Relaxed structures from a DFT study of Sb on Si's site at the 30° Shockley partial in Si (Fd-3m)

They can include metastable forms and reference structures, such as a clean host or a free molecule. Learned potentials proposed many of the starting structures, and made any amorphous part.

The defect in the perfect supercell (SbSi575, charge +1), relaxed in r2SCAN:
576
Lattice="20.0042 -18.8602 0 20.0042 18.8602 0 0 0 15.3993" pbc="T T T"
Si 20.004 -16.501 0.001
Si 22.227 -15.717 0.001
Si 15.558 -13.355 0
Si 22.223 -13.36 0.001
Si 17.781 -12.572 0
Si 24.446 -12.577 0.001
Si 11.113 -10.214 0
Si 17.78 -10.215 0
Si 24.442 -10.22 0.001
Si 13.336 -9.429 0
Si 20.002 -9.43 0
Si 26.664 -9.435 0.004
Si 13.335 -7.072 0
Si 20 -7.073 0
Si 26.639 -7.077 0.01
Si 8.892 -6.286 0
Si 15.558 -6.287 0
Si 22.221 -6.286 0.001
Si 28.853 -6.278 0.035
Si 8.891 -3.929 0
Si 15.558 -3.93 0
Si 22.223 -3.929 0
Si 35.569 -3.92 0.01
Si 4.447 -3.143 0
Si 11.114 -3.144 0
Si 17.78 -3.145 0
Si 24.444 -3.141 0.001
Si 31.096 -3.106 0.035
Si 4.446 -0.786 0
Si 11.114 -0.787 0
Si 17.781 -0.788 0
Si 24.446 -0.784 0
Si 31.111 -0.753 0.011
Si 37.789 -0.781 0.002
Si 0.004 0.002 0.001
Si 6.669 -0.001 0
Si 13.336 -0.003 0
Si 20.003 -0.001 0
Si 26.668 0.005 0.001
Si 33.342 0.01 0.004
Si 6.667 2.355 0
Si 13.337 2.355 0
Si 20.005 2.356 0
Si 26.671 2.362 0
Si 33.341 2.367 0.001
Si 8.89 3.138 0.001
Si 15.56 3.137 -0.001
Si 22.227 3.143 0
Si 28.892 3.15 0.001
Si 35.565 3.148 0.001
Si 8.887 5.496 0.002
Si 15.563 5.494 0.001
Si 22.228 5.501 0
Si 28.894 5.506 0
Si 11.112 6.277 0.001
Si 17.785 6.282 0
Si 24.45 6.288 0
Si 31.117 6.29 0
Si 11.107 8.636 0.011
Si 17.789 8.639 0.003
Si 24.452 8.645 0
Si 13.346 9.378 0.016
Si 20.01 9.429 0
Si 26.673 9.432 0
Si 20.011 11.786 0.001
Si 26.674 11.789 0
Si 15.61 12.581 0.015
Si 22.232 12.574 0
Si 22.229 14.931 0
Si 17.79 15.721 0.001
Si 13.433 11.719 0.163
Si 18.893 -15.715 1.926
Si 18.891 -13.358 1.925
Si 25.558 -13.362 1.926
Si 14.447 -12.57 1.925
Si 21.114 -12.574 1.926
Si 14.447 -10.214 1.925
Si 21.111 -10.217 1.925
Si 27.776 -10.221 1.928
Si 10.002 -9.428 1.925
Si 16.669 -9.429 1.925
Si 23.333 -9.431 1.927
Si 10.003 -7.072 1.924
Si 16.668 -7.072 1.925
Si 23.324 -7.074 1.929
Si 30 -7.083 1.933
Si 12.225 -6.286 1.924
Si 18.89 -6.287 1.925
Si 25.542 -6.285 1.935
Si 5.558 -3.929 1.925
Si 12.225 -3.929 1.925
Si 18.891 -3.93 1.925
Si 25.554 -3.927 1.926
Si 32.236 -3.92 1.933
Si 7.78 -3.144 1.925
Si 14.447 -3.144 1.925
Si 21.113 -3.143 1.925
Si 27.777 -3.138 1.93
Si 34.457 -3.134 1.933
Si 1.114 -0.784 1.926
Si 7.779 -0.787 1.925
Si 14.447 -0.787 1.925
Si 21.114 -0.786 1.925
Si 27.779 -0.78 1.926
Si 34.454 -0.777 1.928
Si 3.336 0 1.925
Si 10.002 -0.003 1.925
Si 16.67 -0.003 1.924
Si 23.336 0.001 1.925
Si 29.998 0.018 1.936
Si 36.678 0.004 1.926
Si 3.334 2.357 1.925
Si 10.001 2.354 1.926
Si 16.672 2.354 1.925
Si 23.338 2.358 1.925
Si 30.003 2.372 1.929
Si 36.675 2.362 1.926
Si 5.556 3.141 1.925
Si 12.224 3.138 1.925
Si 18.893 3.141 1.925
Si 25.559 3.146 1.925
Si 32.228 3.149 1.927
Si 12.225 5.495 1.928
Si 18.896 5.498 1.926
Si 25.561 5.503 1.925
Si 32.229 5.506 1.925
Si 7.777 6.282 1.926
Si 14.453 6.266 1.932
Si 21.117 6.286 1.925
Si 27.783 6.29 1.925
Si 14.461 8.619 1.944
Si 21.12 8.643 1.926
Si 27.784 8.647 1.925
Si 9.995 9.422 1.933
Si 16.678 9.424 1.927
Si 23.341 9.43 1.925
Si 16.697 11.782 1.944
Si 23.342 11.788 1.925
Si 18.913 12.575 1.932
Si 25.564 12.575 1.925
Si 18.898 14.933 1.928
Si 21.12 15.719 1.925
Si 32.217 -6.278 1.97
Si 15.558 -13.357 3.85
Si 22.225 -13.36 3.85
Si 11.113 -10.213 3.85
Si 17.779 -10.216 3.85
Si 13.336 -9.428 3.85
Si 13.335 -7.072 3.85
Si 8.892 -6.286 3.849
Si 15.557 -6.287 3.85
Si 8.891 -3.929 3.85
Si 15.558 -3.93 3.85
Si 4.448 -3.142 3.85
Si 11.114 -3.144 3.85
Si 17.78 -3.145 3.849
Si 11.114 -0.788 3.85
Si 17.782 -0.789 3.849
Si 6.669 -0.001 3.85
Si 13.336 -0.003 3.85
Si 20.003 -0.001 3.85
Si 20.005 2.356 3.85
Si 22.227 3.143 3.85
Si 22.229 5.5 3.849
Si 24.45 6.288 3.85
Si 24.452 8.645 3.85
Si 26.674 9.432 3.849
Si 26.675 11.789 3.849
Si 20.004 -16.501 3.85
Si 22.227 -15.717 3.85
Si 17.78 -12.572 3.85
Si 24.447 -12.575 3.85
Si 24.445 -10.218 3.85
Si 20.001 -9.43 3.85
Si 26.667 -9.432 3.852
Si 19.998 -7.073 3.851
Si 26.666 -7.075 3.851
Si 22.218 -6.286 3.853
Si 28.887 -6.285 3.854
Si 22.223 -3.929 3.85
Si 28.893 -3.927 3.85
Si 35.569 -3.927 3.854
Si 24.445 -3.141 3.851
Si 31.113 -3.137 3.854
Si 4.447 -0.786 3.85
Si 24.446 -0.784 3.85
Si 31.117 -0.779 3.851
Si 37.788 -0.783 3.851
Si 0.002 0.002 3.85
Si 26.668 0.003 3.851
Si 33.34 0.006 3.852
Si 6.668 2.356 3.85
Si 13.337 2.354 3.85
Si 26.671 2.361 3.85
Si 33.34 2.363 3.85
Si 8.89 3.14 3.85
Si 15.561 3.134 3.852
Si 35.563 3.146 3.85
Si 28.891 3.152 3.853
Si 8.889 5.497 3.851
Si 15.565 5.489 3.856
Si 28.894 5.508 3.851
Si 11.112 6.281 3.851
Si 17.785 6.282 3.851
Si 31.117 6.29 3.85
Si 11.114 8.638 3.854
Si 17.788 8.639 3.853
Si 13.336 9.423 3.853
Si 20.01 9.429 3.851
Si 13.344 11.781 3.87
Si 20.017 11.786 3.855
Si 15.565 12.576 3.854
Si 22.236 12.575 3.852
Si 22.23 14.932 3.85
Si 17.787 15.72 3.851
Si 18.893 -15.715 5.775
Si 18.892 -13.358 5.775
Si 25.559 -13.361 5.775
Si 14.447 -12.571 5.775
Si 21.114 -12.574 5.775
Si 14.446 -10.214 5.775
Si 21.112 -10.217 5.775
Si 27.78 -10.219 5.775
Si 10.002 -9.428 5.775
Si 16.668 -9.429 5.775
Si 23.334 -9.431 5.775
Si 10.002 -7.071 5.775
Si 16.666 -7.072 5.775
Si 23.333 -7.074 5.775
Si 30.004 -7.076 5.775
Si 12.224 -6.286 5.775
Si 18.887 -6.287 5.775
Si 25.555 -6.286 5.775
Si 32.224 -6.283 5.775
Si 5.559 -3.929 5.775
Si 12.224 -3.93 5.775
Si 18.891 -3.93 5.775
Si 25.558 -3.928 5.775
Si 32.231 -3.926 5.775
Si 7.781 -3.143 5.775
Si 14.447 -3.145 5.775
Si 21.113 -3.143 5.775
Si 27.779 -3.14 5.775
Si 34.453 -3.139 5.775
Si 1.113 -0.785 5.775
Si 7.78 -0.786 5.775
Si 14.447 -0.788 5.775
Si 21.114 -0.786 5.775
Si 27.782 -0.783 5.775
Si 34.453 -0.781 5.775
Si 3.336 0 5.775
Si 10.003 -0.002 5.775
Si 16.671 -0.006 5.775
Si 23.335 0.002 5.775
Si 30.003 0.005 5.775
Si 36.676 0.003 5.775
Si 16.674 2.349 5.775
Si 3.334 2.357 5.775
Si 10.002 2.355 5.775
Si 23.337 2.359 5.775
Si 30.005 2.363 5.775
Si 36.675 2.36 5.775
Si 5.556 3.142 5.775
Si 12.225 3.139 5.775
Si 18.894 3.14 5.775
Si 25.559 3.146 5.775
Si 32.228 3.148 5.775
Si 12.226 5.495 5.775
Si 18.897 5.497 5.775
Si 25.561 5.503 5.775
Si 32.228 5.505 5.775
Si 7.777 6.284 5.775
Si 14.449 6.279 5.775
Si 21.119 6.285 5.775
Si 27.782 6.292 5.775
Si 14.452 8.637 5.774
Si 21.121 8.642 5.775
Si 27.784 8.648 5.775
Si 9.998 9.427 5.775
Si 16.673 9.428 5.775
Si 23.342 9.43 5.775
Si 16.679 11.785 5.775
Si 23.347 11.787 5.775
Si 18.9 12.575 5.775
Si 25.567 12.575 5.775
Si 18.898 14.932 5.775
Si 21.12 15.718 5.775
Si 20.004 -16.501 7.699
Si 22.227 -15.717 7.699
Si 15.558 -13.357 7.699
Si 22.225 -13.36 7.699
Si 17.78 -12.572 7.699
Si 24.447 -12.575 7.699
Si 11.113 -10.213 7.7
Si 17.779 -10.215 7.699
Si 24.445 -10.218 7.699
Si 13.336 -9.428 7.7
Si 20.001 -9.43 7.699
Si 26.667 -9.432 7.698
Si 13.335 -7.072 7.7
Si 19.998 -7.073 7.698
Si 26.666 -7.075 7.698
Si 8.892 -6.286 7.7
Si 15.557 -6.287 7.7
Si 22.218 -6.286 7.696
Si 28.887 -6.285 7.696
Si 8.891 -3.929 7.7
Si 15.558 -3.93 7.7
Si 22.223 -3.929 7.699
Si 28.893 -3.927 7.699
Si 35.569 -3.927 7.696
Si 4.448 -3.142 7.7
Si 11.114 -3.144 7.7
Si 17.78 -3.145 7.7
Si 24.445 -3.141 7.698
Si 31.113 -3.137 7.696
Si 4.447 -0.786 7.699
Si 11.114 -0.788 7.699
Si 17.782 -0.789 7.7
Si 24.446 -0.784 7.699
Si 31.117 -0.778 7.698
Si 37.788 -0.783 7.699
Si 0.002 0.002 7.699
Si 6.669 -0.001 7.699
Si 13.336 -0.003 7.7
Si 20.003 -0.001 7.7
Si 26.668 0.003 7.698
Si 33.34 0.006 7.698
Si 6.668 2.356 7.699
Si 13.337 2.354 7.699
Si 20.005 2.356 7.7
Si 26.671 2.361 7.699
Si 33.34 2.363 7.699
Si 8.89 3.14 7.699
Si 15.561 3.134 7.697
Si 22.227 3.143 7.7
Si 35.563 3.146 7.699
Si 28.891 3.152 7.696
Si 8.889 5.497 7.699
Si 15.565 5.489 7.694
Si 22.229 5.5 7.7
Si 28.894 5.508 7.698
Si 11.112 6.281 7.698
Si 17.785 6.282 7.699
Si 24.45 6.288 7.7
Si 31.117 6.29 7.699
Si 11.114 8.638 7.695
Si 17.788 8.639 7.696
Si 24.452 8.645 7.7
Si 13.336 9.423 7.696
Si 20.01 9.429 7.698
Si 26.674 9.432 7.7
Si 13.344 11.781 7.679
Si 20.017 11.786 7.694
Si 26.675 11.789 7.7
Si 15.565 12.576 7.696
Si 22.236 12.575 7.698
Si 22.23 14.932 7.699
Si 17.786 15.72 7.698
Si 18.893 -15.715 9.624
Si 18.891 -13.358 9.624
Si 25.558 -13.362 9.624
Si 14.447 -12.57 9.624
Si 21.114 -12.574 9.624
Si 14.447 -10.214 9.624
Si 21.111 -10.217 9.624
Si 27.777 -10.221 9.622
Si 10.002 -9.428 9.625
Si 16.669 -9.429 9.624
Si 23.333 -9.431 9.623
Si 10.003 -7.071 9.625
Si 16.668 -7.072 9.624
Si 23.324 -7.074 9.621
Si 30 -7.083 9.616
Si 12.225 -6.286 9.625
Si 18.89 -6.287 9.624
Si 25.542 -6.285 9.614
Si 32.217 -6.278 9.579
Si 5.558 -3.929 9.625
Si 12.225 -3.929 9.625
Si 18.891 -3.93 9.624
Si 25.554 -3.927 9.623
Si 32.236 -3.919 9.617
Si 7.78 -3.144 9.625
Si 14.447 -3.144 9.625
Si 21.113 -3.143 9.624
Si 27.776 -3.138 9.619
Si 34.457 -3.134 9.617
Si 1.114 -0.784 9.624
Si 7.78 -0.787 9.624
Si 14.447 -0.787 9.625
Si 21.114 -0.786 9.624
Si 27.779 -0.78 9.623
Si 34.454 -0.777 9.622
Si 3.336 0 9.624
Si 10.002 -0.003 9.624
Si 16.67 -0.003 9.625
Si 23.336 0.001 9.624
Si 29.998 0.018 9.614
Si 36.677 0.005 9.623
Si 3.334 2.357 9.624
Si 10.001 2.354 9.624
Si 16.672 2.354 9.624
Si 23.338 2.358 9.624
Si 30.003 2.372 9.621
Si 36.675 2.362 9.624
Si 5.556 3.141 9.624
Si 12.224 3.138 9.624
Si 18.894 3.141 9.624
Si 25.559 3.146 9.624
Si 32.228 3.15 9.623
Si 12.225 5.495 9.622
Si 18.896 5.498 9.624
Si 25.561 5.503 9.624
Si 32.229 5.506 9.624
Si 7.777 6.282 9.623
Si 14.453 6.266 9.618
Si 21.117 6.286 9.624
Si 27.783 6.29 9.624
Si 14.461 8.619 9.605
Si 21.12 8.643 9.624
Si 27.784 8.647 9.625
Si 9.995 9.422 9.617
Si 16.678 9.424 9.622
Si 23.341 9.431 9.624
Si 16.697 11.782 9.605
Si 23.342 11.788 9.624
Si 18.913 12.575 9.618
Si 25.564 12.575 9.625
Si 18.898 14.933 9.622
Si 21.12 15.719 9.624
Si 13.432 11.719 11.387
Si 20.004 -16.501 11.549
Si 22.227 -15.717 11.549
Si 15.558 -13.355 11.549
Si 22.223 -13.36 11.549
Si 17.781 -12.572 11.549
Si 24.446 -12.577 11.548
Si 11.113 -10.214 11.549
Si 17.78 -10.215 11.549
Si 24.442 -10.22 11.548
Si 13.336 -9.429 11.549
Si 20.002 -9.43 11.549
Si 26.664 -9.436 11.545
Si 13.335 -7.072 11.549
Si 20 -7.073 11.549
Si 26.639 -7.077 11.539
Si 8.892 -6.286 11.55
Si 15.558 -6.287 11.549
Si 22.221 -6.286 11.549
Si 28.853 -6.278 11.514
Si 8.891 -3.929 11.549
Si 15.558 -3.93 11.549
Si 22.223 -3.929 11.549
Si 35.569 -3.92 11.539
Si 4.447 -3.143 11.549
Si 11.114 -3.144 11.549
Si 17.78 -3.145 11.549
Si 24.444 -3.141 11.548
Si 31.096 -3.106 11.515
Si 4.446 -0.786 11.549
Si 11.114 -0.787 11.549
Si 17.781 -0.788 11.549
Si 24.447 -0.784 11.549
Si 31.11 -0.753 11.539
Si 37.789 -0.781 11.548
Si 0.004 0.002 11.549
Si 6.669 -0.001 11.549
Si 13.336 -0.002 11.55
Si 20.003 -0.001 11.549
Si 26.668 0.005 11.548
Si 33.342 0.01 11.545
Si 6.667 2.355 11.549
Si 13.337 2.355 11.549
Si 20.005 2.356 11.549
Si 26.671 2.362 11.549
Si 33.341 2.367 11.548
Si 8.89 3.139 11.549
Si 15.56 3.138 11.55
Si 22.227 3.143 11.549
Si 28.892 3.15 11.549
Si 35.565 3.148 11.549
Si 8.887 5.496 11.548
Si 15.563 5.494 11.549
Si 22.229 5.501 11.549
Si 28.894 5.506 11.549
Si 11.112 6.277 11.549
Si 17.785 6.282 11.549
Si 24.45 6.288 11.549
Si 31.117 6.29 11.549
Si 11.107 8.636 11.539
Si 17.789 8.639 11.546
Si 24.452 8.645 11.549
Si 13.346 9.378 11.534
Si 20.01 9.429 11.549
Si 26.673 9.432 11.549
Si 20.011 11.786 11.548
Si 26.674 11.789 11.549
Si 15.61 12.581 11.534
Si 22.232 12.574 11.55
Si 22.229 14.931 11.549
Si 17.79 15.721 11.548
Si 28.882 -3.92 11.551
Si 18.897 -15.711 13.474
Si 18.893 -13.355 13.474
Si 25.551 -13.369 13.474
Si 14.447 -12.571 13.474
Si 21.116 -12.572 13.474
Si 14.447 -10.214 13.474
Si 21.113 -10.216 13.474
Si 27.758 -10.239 13.474
Si 10.002 -9.428 13.474
Si 16.669 -9.43 13.474
Si 23.335 -9.43 13.474
Si 10.003 -7.071 13.474
Si 16.668 -7.073 13.474
Si 23.33 -7.073 13.474
Si 29.813 -7.141 13.474
Si 12.225 -6.286 13.474
Si 18.89 -6.287 13.474
Si 25.55 -6.284 13.474
Sb 32.227 -6.287 13.475
Si 5.558 -3.929 13.474
Si 12.225 -3.93 13.474
Si 18.891 -3.93 13.474
Si 25.552 -3.927 13.474
Si 32.229 -3.725 13.474
Si 7.78 -3.143 13.474
Si 14.447 -3.145 13.474
Si 21.113 -3.143 13.474
Si 27.771 -3.134 13.474
Si 34.492 -3.107 13.474
Si 1.112 -0.786 13.474
Si 7.78 -0.786 13.474
Si 14.447 -0.788 13.474
Si 21.114 -0.786 13.474
Si 27.779 -0.777 13.474
Si 34.464 -0.754 13.474
Si 3.334 -0.002 13.474
Si 10.002 -0.002 13.474
Si 16.67 -0.003 13.474
Si 23.336 0.002 13.474
Si 30 0.011 13.474
Si 36.688 0.016 13.474
Si 3.33 2.354 13.474
Si 10.002 2.355 13.474
Si 16.672 2.353 13.474
Si 23.338 2.359 13.474
Si 30.004 2.367 13.474
Si 36.679 2.37 13.474
Si 5.553 3.136 13.474
Si 12.225 3.139 13.474
Si 18.894 3.141 13.474
Si 25.559 3.146 13.474
Si 32.228 3.148 13.474
Si 12.225 5.497 13.474
Si 18.896 5.498 13.474
Si 25.561 5.503 13.474
Si 32.229 5.505 13.474
Si 7.769 6.268 13.474
Si 14.449 6.277 13.474
Si 21.118 6.286 13.474
Si 27.783 6.29 13.474
Si 14.461 8.635 13.474
Si 21.12 8.643 13.474
Si 27.784 8.647 13.474
Si 9.982 9.379 13.474
Si 16.682 9.422 13.474
Si 23.341 9.431 13.474
Si 16.683 11.777 13.474
Si 23.342 11.788 13.474
Si 18.902 12.575 13.474
Si 25.564 12.575 13.474
Si 18.896 14.931 13.474
Si 21.119 15.717 13.474
Si 28.882 -3.92 15.397
